Relaxed structures from a DFT study of the MnP-type NiSi(010) / about 5 Å of melt-quenched TaN / MnP-type NiSi(010) junction

They can include metastable forms and reference structures, such as a clean host or a free molecule. Learned potentials proposed many of the starting structures, and made any amorphous part.

The stack (N18Ni84Si84Ta18), relaxed in r2SCAN under constraints:
204
Lattice="7.5598 0 0 -2.807 11.2978 0 0 0 41" pbc="T T F"
Si 1.579 0.156 6.5
Si 6.043 0.783 6.5
Ni 2.607 2.285 6.5
Ni 0.377 3.708 6.5
Si 5.684 3.922 6.5
Si 2.587 4.549 6.5
Ni -0.849 6.051 6.5
Ni 4.482 7.474 6.5
Si 2.228 7.688 6.5
Si -0.868 8.315 6.5
Ni 3.255 9.817 6.5
Ni 1.026 11.24 6.5
Ni 0 0 8.172
Si 4.124 1.502 8.172
Si 1.027 2.13 8.172
Ni 6.333 2.343 8.172
Ni 4.104 3.766 8.172
Si 0.668 5.268 8.172
Si 5.132 5.896 8.172
Ni 2.878 6.109 8.172
Ni 0.649 7.532 8.172
Si 4.772 9.034 8.172
Si 1.676 9.662 8.172
Ni -0.578 9.875 8.172
Si 1.579 0.156 9.844
Si 6.043 0.783 9.844
Ni 2.607 2.285 9.844
Ni 0.377 3.708 9.844
Si 5.684 3.922 9.844
Si 2.587 4.549 9.844
Ni -0.849 6.051 9.844
Ni 4.482 7.474 9.844
Si 2.228 7.688 9.844
Si -0.868 8.315 9.844
Ni 3.255 9.817 9.844
Ni 1.026 11.24 9.844
Si 4.12 1.473 11.543
Si 1.033 2.101 11.511
Ni 6.337 2.331 11.504
Ni 4.098 3.752 11.504
Si 0.66 5.28 11.489
Si 5.122 5.907 11.508
Ni 2.868 6.123 11.51
Ni 0.64 7.551 11.504
Si 4.794 9.028 11.517
Si 1.657 9.693 11.509
Ni -0.581 9.887 11.521
Ni -2.796 11.295 11.522
Ni 0.375 3.688 13.144
Si 5.702 3.941 13.125
Si 2.52 4.523 13.103
Ni -0.836 6.06 13.143
Ni 3.262 9.815 13.135
Si 1.604 0.11 13.244
Si 6.085 0.78 13.197
Ni 2.589 2.262 13.19
Ni 4.5 7.493 13.2
Si 2.214 7.731 13.15
Si -0.855 8.349 13.222
Ni 1.065 11.235 13.279
Ni 4.058 3.794 14.708
Ni 2.879 6.125 14.67
Si 4.161 1.579 14.84
Ni 6.352 2.384 14.839
Si 5.141 5.848 14.803
Si 4.767 9.097 14.831
Ni 0.038 0.032 14.908
Si 1.014 2.18 14.929
Si 0.609 5.257 14.854
Ni 0.623 7.519 14.853
Si 1.718 9.538 14.884
Ni -0.579 9.792 15.029
Ni 4.606 7.439 16.341
Ni 1.162 11.227 16.288
Ni 2.666 2.396 16.434
Si 5.554 3.917 16.407
Si 2.599 4.716 16.372
Si 6.06 0.754 16.459
Ni -0.935 5.92 16.521
Si 2.33 7.503 16.465
Ni 3.275 9.712 16.511
Si 1.77 0.189 16.564
Ni 0.389 3.826 16.608
Si -0.768 8.088 16.791
N 6.286 1.417 18.128
Ta 0.823 1.755 18.342
Ta 4.082 1.376 18.443
Ta 0.953 6.04 18.369
N -0.001 8.436 18.391
N 3.812 9.95 18.397
N 0.658 3.909 18.605
Ta -1.836 9.906 18.622
Ta 2.904 3.935 18.799
Ta 1.915 9.128 18.764
Ta 6.188 3.548 18.933
Ta 4.564 6.885 18.883
N 4.676 4.988 19.211
N 2.66 7.273 19.185
N 2.432 1.959 19.613
N 1.321 10.962 19.587
Ta 6.178 0.053 19.924
N 5.103 2.039 20.266
Ta -0.601 7.893 20.351
N 0.727 6.252 20.456
N -1.008 9.917 20.611
Ta 1.329 0.607 20.907
N -0.963 4.225 20.87
N 2.893 4.407 20.887
N 2.842 9.49 20.884
N 4.829 7.218 20.981
Ta 2.218 7.529 21.215
Ta 3.363 2.475 21.452
Ta 4.86 5.187 21.482
Ta 0.922 10.3 21.516
Ta 0.935 4.512 21.635
Ta 4.76 9.268 21.621
Ta 6.46 2.331 21.75
N 7.149 0.22 21.89
N 1.134 2.499 21.873
N 0.55 8.345 22.154
Si 2.35 0.197 23.539
Ni 4.485 0.991 23.514
Si 6.645 0.393 23.614
Si 3.36 4.637 23.645
Ni 2.185 2.513 23.678
Si 6.378 4.03 23.688
Si 3.086 7.481 23.732
Si -0.208 8.195 23.715
Ni -1.254 6.191 23.865
Ni 2.924 9.714 23.943
Ni 1.079 4.878 24.001
Ni 5.153 8.476 23.961
Ni 0.766 0.857 25.196
Ni 6.112 2.28 25.181
Si 3.833 2.525 25.229
Si 1.377 10.713 25.224
Si 0.711 3.106 25.34
Ni -0.749 9.87 25.295
Ni 4.878 4.599 25.432
Si 0.378 6.404 25.443
Ni 1.414 8.41 25.397
Si 4.564 10.084 25.4
Ni 2.662 6.075 25.489
Si 4.817 6.838 25.458
Si 6.769 0.787 26.945
Ni 4.498 0.958 26.93
Si 2.291 0.105 26.959
Ni 2.265 2.345 26.989
Si 6.389 3.804 26.984
Si 3.278 4.432 27.029
Ni 1.019 4.686 26.965
Si -0.161 8.286 27.034
Ni 5.155 8.496 27.012
Ni 2.917 9.948 26.988
Ni -1.197 6.108 27.07
Si 2.94 7.684 27.058
Si 1.404 10.717 28.641
Ni 0.775 0.888 28.663
Ni 6.106 2.293 28.675
Si 3.851 2.49 28.662
Si 0.753 3.149 28.659
Ni 4.872 4.629 28.673
Ni 2.646 6.064 28.668
Si 0.407 6.287 28.677
Si 4.848 6.913 28.676
Ni 1.42 8.444 28.691
Ni -0.807 9.861 28.66
Si 4.493 10.077 28.659
Si 2.286 0.105 30.334
Si 6.75 0.732 30.334
Ni 4.496 0.946 30.334
Ni 2.267 2.369 30.334
Si 6.39 3.871 30.334
Si 3.294 4.498 30.334
Ni 1.04 4.712 30.334
Ni -1.189 6.135 30.334
Si 2.935 7.637 30.334
Si -0.162 8.264 30.334
Ni 5.145 8.478 30.334
Ni 2.915 9.901 30.334
Ni 0.769 0.888 32.006
Ni 6.1 2.311 32.006
Si 3.846 2.524 32.006
Si 0.75 3.152 32.006
Ni 4.873 4.654 32.006
Ni 2.644 6.077 32.006
Si 0.39 6.29 32.006
Si 4.854 6.918 32.006
Ni 1.418 8.42 32.006
Ni -0.811 9.843 32.006
Si 4.495 10.056 32.006
Si 1.398 10.684 32.006
Si 2.286 0.105 33.678
Si 6.75 0.732 33.678
Ni 4.496 0.946 33.678
Ni 2.267 2.369 33.678
Si 6.39 3.871 33.678
Si 3.294 4.498 33.678
Ni 1.04 4.712 33.678
Ni -1.189 6.135 33.678
Si 2.935 7.637 33.678
Si -0.162 8.264 33.678
Ni 5.145 8.478 33.678
Ni 2.915 9.901 33.678

The stack (N18Ni84Si84Ta18), relaxed in r2SCAN under constraints:
204
Lattice="7.5598 0 0 -2.807 11.2978 0 0 0 41" pbc="T T F"
Si 1.579 0.156 6.5
Si 6.043 0.783 6.5
Ni 2.607 2.285 6.5
Ni 0.377 3.708 6.5
Si 5.684 3.922 6.5
Si 2.587 4.549 6.5
Ni -0.849 6.051 6.5
Ni 4.482 7.474 6.5
Si 2.228 7.688 6.5
Si -0.868 8.315 6.5
Ni 3.255 9.817 6.5
Ni 1.026 11.24 6.5
Ni 0 0 8.172
Si 4.124 1.502 8.172
Si 1.027 2.13 8.172
Ni 6.333 2.343 8.172
Ni 4.104 3.766 8.172
Si 0.668 5.268 8.172
Si 5.132 5.896 8.172
Ni 2.878 6.109 8.172
Ni 0.649 7.532 8.172
Si 4.772 9.034 8.172
Si 1.676 9.662 8.172
Ni -0.578 9.875 8.172
Si 1.579 0.156 9.844
Si 6.043 0.783 9.844
Ni 2.607 2.285 9.844
Ni 0.377 3.708 9.844
Si 5.684 3.922 9.844
Si 2.587 4.549 9.844
Ni -0.849 6.051 9.844
Ni 4.482 7.474 9.844
Si 2.228 7.688 9.844
Si -0.868 8.315 9.844
Ni 3.255 9.817 9.844
Ni 1.026 11.24 9.844
Ni 7.551 0.023 11.531
Si 4.128 1.485 11.529
Si 1.026 2.128 11.512
Ni 6.329 2.34 11.508
Ni 4.107 3.749 11.494
Si 0.649 5.262 11.526
Si 5.144 5.862 11.514
Ni 2.88 6.099 11.493
Ni 0.645 7.536 11.499
Si 4.771 9.07 11.495
Si 1.676 9.703 11.529
Ni -0.579 9.9 11.498
Si 2.6 4.496 13.131
Ni 4.491 7.478 13.099
Si 2.252 7.715 13.108
Si -0.881 8.326 13.142
Si 1.542 0.18 13.222
Si 6.065 0.828 13.242
Ni 2.6 2.262 13.189
Ni 0.382 3.664 13.197
Si 5.673 3.872 13.209
Ni -0.859 6.037 13.207
Ni 3.265 9.851 13.211
Ni 1.021 11.274 13.233
Ni 2.875 6.103 14.726
Ni 0.676 7.516 14.748
Si 0.726 5.272 14.752
Si 5.049 5.898 14.792
Si 4.839 9.047 14.786
Si 1.63 9.603 14.782
Ni -0.61 9.89 14.822
Si 4.073 1.558 14.909
Ni 4.087 3.784 14.899
Ni 0.026 0.049 14.986
Si 1.06 2.103 14.969
Ni 6.323 2.341 14.968
Ni -0.843 6.042 16.174
Si 2.435 7.665 16.297
Ni 3.288 9.78 16.274
Ni 0.986 11.119 16.297
Ni 0.438 3.79 16.37
Si 2.592 4.618 16.444
Si -0.741 8.3 16.401
Si 5.832 0.683 16.511
Ni 4.668 7.562 16.49
Ni 2.609 2.279 16.646
Si 5.74 3.915 16.553
Si 1.655 0.158 16.658
N -0.081 8.591 18.011
N 2.708 5.375 18.073
Ta 0.76 6.501 18.122
N 5.616 1.09 18.215
Ta 4.955 5.598 18.287
Ta 1.975 9.187 18.349
N -1.408 11.208 18.41
N 3.205 2.448 18.674
Ta 1.592 3.646 18.768
Ta 3.544 0.493 18.939
Ta -1.857 8.237 18.942
Ta 4.294 11.128 18.973
Ta 5.396 2.79 19.3
N -0.211 3.136 19.274
N -1.078 6.317 19.347
N 3.959 9.237 19.437
N 1.669 7.578 19.692
N 4.424 4.536 20.056
Ta 2.789 5.895 20.196
N 1.759 10.381 20.153
N 7.128 0.658 20.728
N 1.877 4.12 20.754
N -1.224 8.61 20.806
Ta 0.062 6.935 20.99
N 2.894 0.728 21.059
Ta 3.37 2.792 21.169
Ta 2.682 8.719 21.164
Ta 0.04 3.252 21.268
Ta 0.037 9.998 21.433
N 5.525 2.815 21.498
N 3.914 6.958 21.539
Ta 5.167 0.588 21.651
Ta 5.184 5.135 21.85
Ta 1.026 0.793 21.995
N -0.29 5.151 22.031
Ta 5.38 7.955 22.643
Ni 2.564 6.631 23.2
Si 3.924 9.946 23.244
Si 0.347 5.887 23.54
Ni 0.376 8.151 23.489
Ni 5.958 2.771 23.572
Si 1.315 10.342 23.646
Si 3.8 1.912 23.72
Ni 3.78 4.162 23.738
Si 0.689 2.598 23.809
Ni -1.003 10.333 23.766
Ni 7.178 0.591 24.064
Si 4.578 6.141 24.201
Si 2.263 5.132 25.144
Ni 4.124 8.06 25.185
Si 1.872 8.231 25.193
Si 5.462 4.219 25.304
Ni 0.133 4.274 25.262
Ni -1.084 6.53 25.336
Si -1.161 8.753 25.292
Si 1.352 0.709 25.36
Si 5.637 1.39 25.418
Ni 2.327 2.84 25.385
Ni 2.866 10.338 25.357
Ni 3.531 0.459 25.469
Ni 7.241 0.539 26.928
Ni 2.557 6.647 26.889
Si 4.443 9.536 26.927
Ni -0.908 10.366 26.947
Si 0.716 2.684 27.005
Ni 3.803 4.33 26.975
Si 0.397 5.778 26.977
Si 4.81 6.474 26.955
Ni 0.336 8.036 26.981
Si 1.351 10.119 27.017
Si 3.819 2.077 27.069
Ni 6.026 2.905 27.105
Ni 3.514 0.455 28.647
Si 1.252 0.671 28.622
Si 2.293 5.104 28.63
Ni -1.157 6.587 28.638
Ni 4.173 8.002 28.65
Si 1.924 8.187 28.641
Si -1.192 8.853 28.644
Ni 2.952 10.322 28.638
Si 5.739 1.273 28.674
Ni 2.29 2.832 28.668
Ni 0.075 4.256 28.667
Si 5.362 4.501 28.662
Ni 7.248 0.533 30.317
Si 3.812 2.035 30.317
Si 0.716 2.662 30.317
Ni 6.022 2.876 30.317
Ni 3.793 4.299 30.317
Si 0.356 5.801 30.317
Si 4.82 6.428 30.317
Ni 2.566 6.642 30.317
Ni 0.337 8.065 30.317
Si 4.46 9.567 30.317
Si 1.364 10.194 30.317
Ni -0.889 10.408 30.317
Ni 3.521 0.475 31.989
Si 1.268 0.688 31.989
Si 5.731 1.316 31.989
Ni 2.295 2.818 31.989
Ni 0.066 4.241 31.989
Si 5.372 4.454 31.989
Si 2.276 5.082 31.989
Ni -1.161 6.584 31.989
Ni 4.17 8.007 31.989
Si 1.916 8.22 31.989
Si -1.18 8.848 31.989
Ni 2.944 10.35 31.989
Ni 7.248 0.533 33.661
Si 3.812 2.035 33.661
Si 0.716 2.662 33.661
Ni 6.022 2.876 33.661
Ni 3.793 4.299 33.661
Si 0.356 5.801 33.661
Si 4.82 6.428 33.661
Ni 2.566 6.642 33.661
Ni 0.337 8.065 33.661
Si 4.46 9.567 33.661
Si 1.364 10.194 33.661
Ni -0.889 10.408 33.661

The stack (N18Ni84Si84Ta18), relaxed in r2SCAN under constraints:
204
Lattice="7.5598 0 0 -2.807 11.2978 0 0 0 41" pbc="T T F"
Si 1.579 0.156 6.5
Si 6.043 0.783 6.5
Ni 2.607 2.285 6.5
Ni 0.377 3.708 6.5
Si 5.684 3.922 6.5
Si 2.587 4.549 6.5
Ni -0.849 6.051 6.5
Ni 4.482 7.474 6.5
Si 2.228 7.688 6.5
Si -0.868 8.315 6.5
Ni 3.255 9.817 6.5
Ni 1.026 11.24 6.5
Ni 0 0 8.172
Si 4.124 1.502 8.172
Si 1.027 2.13 8.172
Ni 6.333 2.343 8.172
Ni 4.104 3.766 8.172
Si 0.668 5.268 8.172
Si 5.132 5.896 8.172
Ni 2.878 6.109 8.172
Ni 0.649 7.532 8.172
Si 4.772 9.034 8.172
Si 1.676 9.662 8.172
Ni -0.578 9.875 8.172
Si 1.579 0.156 9.844
Si 6.043 0.783 9.844
Ni 2.607 2.285 9.844
Ni 0.377 3.708 9.844
Si 5.684 3.922 9.844
Si 2.587 4.549 9.844
Ni -0.849 6.051 9.844
Ni 4.482 7.474 9.844
Si 2.228 7.688 9.844
Si -0.868 8.315 9.844
Ni 3.255 9.817 9.844
Ni 1.026 11.24 9.844
Ni 7.554 0 11.502
Si 4.117 1.493 11.52
Si 1.026 2.107 11.51
Ni 6.329 2.341 11.501
Ni 4.099 3.762 11.505
Si 0.652 5.283 11.515
Si 5.139 5.906 11.526
Ni 2.878 6.104 11.509
Ni 0.653 7.548 11.522
Si 4.795 9.032 11.504
Si 1.68 9.681 11.516
Ni -0.577 9.887 11.51
Si 2.282 7.721 13.144
Ni 3.309 9.826 13.14
Si 1.573 0.16 13.178
Si 6.034 0.779 13.188
Ni 2.574 2.244 13.192
Ni 0.36 3.684 13.154
Si 5.68 3.924 13.16
Si 2.571 4.506 13.156
Ni -0.844 6.071 13.214
Ni 4.513 7.494 13.192
Si -0.881 8.352 13.201
Ni 1.034 11.241 13.203
Ni 0.714 7.62 14.736
Ni 6.264 2.351 14.821
Ni 4.082 3.739 14.753
Si 0.744 5.294 14.765
Si 5.081 5.846 14.819
Ni 2.842 6.08 14.778
Si 1.755 9.644 14.834
Si 4.067 1.487 14.923
Ni -0.547 9.913 14.854
Ni -2.763 11.277 14.862
Si 0.943 2.255 14.954
Si 4.823 8.976 14.982
Ni -0.767 6.355 16.154
Si -0.99 4.119 16.281
Si 1.699 0.237 16.417
Si 6.141 0.598 16.43
Ni 2.518 2.392 16.506
Ni 4.322 7.24 16.47
Ni 3.254 9.634 16.527
Ni 1.132 11.11 16.571
Si 3.364 4.764 16.688
Si 2.118 7.42 16.665
Si -0.03 8.729 16.743
Ni 1.132 4.621 16.945
Ta 4.852 2.599 17.387
N 6.563 1.507 17.948
N -1.454 10.836 18
Ta 5.3 5.556 18.21
Ta 5.336 8.889 18.29
N 3.595 9.984 18.391
Ta 0.299 6.618 18.529
Ta -0.292 3.343 18.839
N 1.282 4.849 18.925
Ta 2.88 0.645 19.003
Ta 1.868 9.192 18.964
Ta -0.068 0.309 19.249
N 5.121 3.65 19.234
Ta 2.932 3.684 19.341
N 1.443 2.107 19.383
N -1.588 7.189 19.425
N 0.488 10.205 20.098
N 1.113 7.501 20.213
N -2.127 9.663 20.191
N 4.015 1.478 20.407
N -0.207 3.578 20.921
N 2.977 5.554 20.865
Ta -0.677 8.425 20.921
N 2.79 9.516 20.874
Ta 0.878 5.324 21.009
Ta 4.983 6.068 20.976
N 6.741 0.75 21.163
Ta 5.526 2.598 21.226
Ta 1.073 2.153 21.472
Ta 1.738 11.109 21.512
Ta 2.587 7.705 21.643
Ta 4.558 10.204 21.847
N 4.978 4.319 21.996
N -0.703 6.421 21.966
N 4.538 7.741 21.977
Ta 3.025 4.213 22.529
Si -1.276 9.42 23.594
Si 5.159 1.863 23.728
Si 1.736 6.023 23.685
Si -1.163 6.358 23.68
Ni 4.103 6.681 23.701
Ni 0.637 10.509 23.747
Ni 1.124 0.38 23.754
Si 2.822 10.184 23.842
Si 2.015 2.354 23.896
Ni -0.209 2.762 23.879
Ni 5.329 4.266 23.872
Ni 1.766 8.19 23.954
Ni 3.75 2.779 25.331
Ni 1.6 4.22 25.267
Si 3.77 5.09 25.314
Ni -1.822 7.966 25.301
Si 2.729 0.588 25.438
Si 7.198 1.185 25.396
Si -0.644 4.477 25.391
Ni 0.348 6.585 25.403
Si 3.485 8.181 25.384
Ni 4.496 10.25 25.379
Ni 4.987 0.427 25.488
Si 0.287 8.907 25.473
Si 2.211 2.655 27.034
Ni -0.045 2.843 27
Ni 5.282 4.293 27.038
Si 1.876 5.739 27.013
Si -1.239 6.41 27.042
Ni 4.072 6.606 27.05
Ni 1.86 8.029 27.042
Ni 1.174 0.49 27.1
Si 5.287 2.043 27.05
Si -1.606 9.511 27.066
Si 2.894 10.144 27.068
Ni 0.618 10.392 27.153
Ni 5.032 0.458 28.722
Si 2.772 0.693 28.741
Si 7.227 1.301 28.715
Ni 3.796 2.801 28.729
Ni 1.57 4.208 28.718
Si -0.687 4.415 28.702
Si 3.774 5.059 28.721
Ni 0.353 6.536 28.706
Ni -1.883 7.961 28.735
Si 3.422 8.185 28.721
Si 0.32 8.789 28.742
Ni 4.45 10.319 28.74
Ni 1.191 0.505 30.39
Si 5.315 2.007 30.39
Si 2.219 2.635 30.39
Ni -0.035 2.848 30.39
Ni 5.296 4.271 30.39
Si 1.859 5.773 30.39
Si -1.237 6.401 30.39
Ni 4.069 6.614 30.39
Ni 1.84 8.037 30.39
Si -1.596 9.539 30.39
Si 2.867 10.167 30.39
Ni 0.614 10.38 30.39
Ni 5.024 0.447 32.062
Si 2.771 0.661 32.062
Si 7.234 1.288 32.062
Ni 3.798 2.79 32.062
Ni 1.569 4.213 32.062
Si -0.685 4.427 32.062
Si 3.779 5.054 32.062
Ni 0.342 6.556 32.062
Ni -1.887 7.979 32.062
Si 3.419 8.193 32.062
Si 0.323 8.82 32.062
Ni 4.447 10.322 32.062
Ni 1.191 0.505 33.734
Si 5.315 2.007 33.734
Si 2.219 2.635 33.734
Ni -0.035 2.848 33.734
Ni 5.296 4.271 33.734
Si 1.859 5.773 33.734
Si -1.237 6.401 33.734
Ni 4.069 6.614 33.734
Ni 1.84 8.037 33.734
Si -1.596 9.539 33.734
Si 2.867 10.167 33.734
Ni 0.614 10.38 33.734

One of the parted halves (N18Ni42Si42Ta18), relaxed in r2SCAN with the first 36 atoms held:
120
Lattice="7.5598 0 0 -2.807 11.2978 0 0 0 41" pbc="T T F"
Si 1.579 0.156 6.5
Si 6.043 0.783 6.5
Ni 2.607 2.285 6.5
Ni 0.377 3.708 6.5
Si 5.684 3.922 6.5
Si 2.587 4.549 6.5
Ni -0.849 6.051 6.5
Ni 4.482 7.474 6.5
Si 2.228 7.688 6.5
Si -0.868 8.315 6.5
Ni 3.255 9.817 6.5
Ni 1.026 11.24 6.5
Ni 0 0 8.172
Si 4.124 1.502 8.172
Si 1.027 2.13 8.172
Ni 6.333 2.343 8.172
Ni 4.104 3.766 8.172
Si 0.668 5.268 8.172
Si 5.132 5.896 8.172
Ni 2.878 6.109 8.172
Ni 0.649 7.532 8.172
Si 4.772 9.034 8.172
Si 1.676 9.662 8.172
Ni -0.578 9.875 8.172
Si 1.579 0.156 9.844
Si 6.043 0.783 9.844
Ni 2.607 2.285 9.844
Ni 0.377 3.708 9.844
Si 5.684 3.922 9.844
Si 2.587 4.549 9.844
Ni -0.849 6.051 9.844
Ni 4.482 7.474 9.844
Si 2.228 7.688 9.844
Si -0.868 8.315 9.844
Ni 3.255 9.817 9.844
Ni 1.026 11.24 9.844
Ni 0.007 0.003 11.517
Si 4.113 1.476 11.541
Si 1.037 2.104 11.518
Ni 6.336 2.331 11.499
Ni 4.099 3.748 11.489
Si 0.658 5.273 11.494
Si 5.125 5.91 11.516
Ni 2.87 6.118 11.533
Ni 0.645 7.551 11.504
Si 4.795 9.027 11.522
Si 1.65 9.699 11.503
Ni -0.586 9.89 11.515
Si 5.691 3.906 13.128
Si 2.532 4.482 13.097
Ni -0.825 6.059 13.144
Ni 3.253 9.845 13.119
Si 1.593 0.122 13.24
Si 6.074 0.808 13.205
Ni 2.592 2.251 13.216
Ni 0.369 3.678 13.152
Ni 4.515 7.499 13.223
Si 2.221 7.75 13.15
Si -0.844 8.361 13.22
Ni 1.048 11.247 13.278
Ni 2.873 6.089 14.611
Si 5.146 5.764 14.747
Ni 4.078 3.774 14.78
Si 0.621 5.253 14.842
Ni 0.631 7.541 14.843
Si 4.788 9.167 14.772
Ni 0.033 0.07 14.905
Si 4.154 1.559 14.876
Ni 6.327 2.397 14.88
Si 1.718 9.587 14.877
Si 0.995 2.225 14.97
Ni -0.57 9.84 15.039
Ni 4.579 7.407 16.096
Si 2.383 7.535 16.344
Si 2.583 4.713 16.363
Ni -0.91 5.99 16.434
Ni 1.158 11.235 16.363
Si 6.125 0.781 16.499
Ni 2.648 2.379 16.467
Si 5.612 3.945 16.533
Ni 3.316 9.751 16.488
Si 1.721 0.251 16.619
Ni 0.401 3.897 16.665
Si -0.813 8.181 16.766
N 6.362 1.403 18.211
Ta 0.974 6.194 18.188
N 0.063 8.387 18.388
N 3.951 9.838 18.444
Ta 4.27 1.263 18.48
Ta 4.684 7.207 18.546
Ta 0.847 1.809 18.562
Ta 1.972 9.155 18.571
Ta 3.133 3.896 18.726
Ta -1.664 9.92 18.751
N 0.842 4.079 18.856
N 4.706 5.258 19.091
Ta 6.087 3.497 19.197
N 2.806 7.407 19.174
N 2.686 1.987 19.56
N 1.541 10.856 19.582
Ta 3.59 11.263 20.009
N 0.775 6.4 20.274
Ta -0.581 7.868 20.426
N 5.38 1.843 20.579
N -0.779 9.949 20.683
Ta 1.29 4.572 20.842
Ta 1.724 0.682 20.957
Ta 4.994 5.575 21.021
Ta 3.588 2.699 21.222
N -1.019 4.292 21.238
Ta 2.385 7.415 21.171
N 3.09 9.457 21.307
Ta 1.151 10.019 21.446
Ta -0.437 2.31 21.563
N 2.998 5.479 21.633
N 5.193 7.485 21.626
Ta 5.014 9.513 21.698
N 1.542 2.718 21.823
N -0.066 0.262 21.916
N 0.782 8.22 22.124

One of the parted halves (N18Ni42Si42Ta18), relaxed in r2SCAN with the first 36 atoms held:
120
Lattice="7.5598 0 0 -2.807 11.2978 0 0 0 41" pbc="T T F"
Si 1.579 0.156 6.5
Si 6.043 0.783 6.5
Ni 2.607 2.285 6.5
Ni 0.377 3.708 6.5
Si 5.684 3.922 6.5
Si 2.587 4.549 6.5
Ni -0.849 6.051 6.5
Ni 4.482 7.474 6.5
Si 2.228 7.688 6.5
Si -0.868 8.315 6.5
Ni 3.255 9.817 6.5
Ni 1.026 11.24 6.5
Ni 0 0 8.172
Si 4.124 1.502 8.172
Si 1.027 2.13 8.172
Ni 6.333 2.343 8.172
Ni 4.104 3.766 8.172
Si 0.668 5.268 8.172
Si 5.132 5.896 8.172
Ni 2.878 6.109 8.172
Ni 0.649 7.532 8.172
Si 4.772 9.034 8.172
Si 1.676 9.662 8.172
Ni -0.578 9.875 8.172
Si 1.579 0.156 9.844
Si 6.043 0.783 9.844
Ni 2.607 2.285 9.844
Ni 0.377 3.708 9.844
Si 5.684 3.922 9.844
Si 2.587 4.549 9.844
Ni -0.849 6.051 9.844
Ni 4.482 7.474 9.844
Si 2.228 7.688 9.844
Si -0.868 8.315 9.844
Ni 3.255 9.817 9.844
Ni 1.026 11.24 9.844
Ni 7.555 0.002 11.495
Si 4.104 1.506 11.532
Si 1.03 2.117 11.534
Ni 6.328 2.342 11.502
Ni 4.095 3.767 11.493
Si 0.651 5.279 11.517
Si 5.142 5.899 11.522
Ni 2.878 6.103 11.504
Ni 0.651 7.541 11.516
Si 4.803 9.038 11.495
Si 1.681 9.674 11.512
Ni -0.57 9.889 11.504
Si 2.283 7.716 13.137
Ni 3.305 9.817 13.122
Si 1.582 0.148 13.169
Si 6.058 0.786 13.2
Ni 2.556 2.251 13.24
Ni 0.349 3.694 13.164
Si 5.663 3.93 13.16
Si 2.567 4.501 13.151
Ni -0.846 6.065 13.218
Ni 4.518 7.486 13.161
Si -0.882 8.351 13.193
Ni 1.034 11.245 13.192
Ni 2.854 6.076 14.746
Ni 0.708 7.614 14.734
Si 4.11 1.519 14.847
Ni 6.255 2.392 14.829
Ni 4.083 3.772 14.789
Si 0.733 5.298 14.807
Si 5.087 5.872 14.825
Si 1.737 9.645 14.797
Ni -2.758 11.195 14.816
Ni -0.561 9.894 14.864
Si 4.828 8.897 15.005
Si 0.87 2.621 15.162
Ni -0.781 6.373 16.19
Si 6.194 0.578 16.349
Si 1.622 0.235 16.418
Ni 2.595 2.29 16.441
Si 6.513 4.178 16.448
Ni 1.101 11.195 16.447
Ni 3.24 9.619 16.472
Si 2.05 7.221 16.648
Ni 4.284 7.184 16.55
Si 3.471 4.816 16.743
Si 0.03 8.718 16.758
Ni 1.226 4.425 16.931
Ta 4.86 2.469 17.432
N 6.65 1.416 17.835
N -1.504 10.943 18.047
Ta -2.202 8.936 18.257
N 3.579 9.894 18.334
Ta 0.29 6.427 18.52
Ta 5.185 5.485 18.57
Ta -0.289 3.201 18.828
Ta 1.893 9.003 18.808
Ta 2.874 0.701 18.947
N 1.335 4.725 18.979
N 5.189 3.465 19.262
N -1.608 7.233 19.34
Ta 7.201 0.24 19.398
Ta 3.031 3.559 19.426
N 1.295 1.91 19.469
N 0.838 10.35 19.804
N 1.129 7.447 20.182
N -2.113 9.756 20.202
N 3.448 1.749 20.925
Ta -0.877 8.016 20.946
N -0.223 3.536 21.028
Ta 0.825 5.232 21.012
Ta 5.556 2.516 21.082
Ta 1.959 11.118 21.223
Ta 0.991 2.012 21.393
Ta 4.861 5.781 21.53
Ta 2.672 7.738 21.451
N 6.787 0.765 21.598
N -0.722 6.239 21.843
N 4.716 7.844 21.827
Ta 4.526 9.975 21.85
N 2.686 5.707 21.998
Ta 3.063 3.711 22.167
N 2.514 9.524 22.267
N 5.005 3.921 22.409
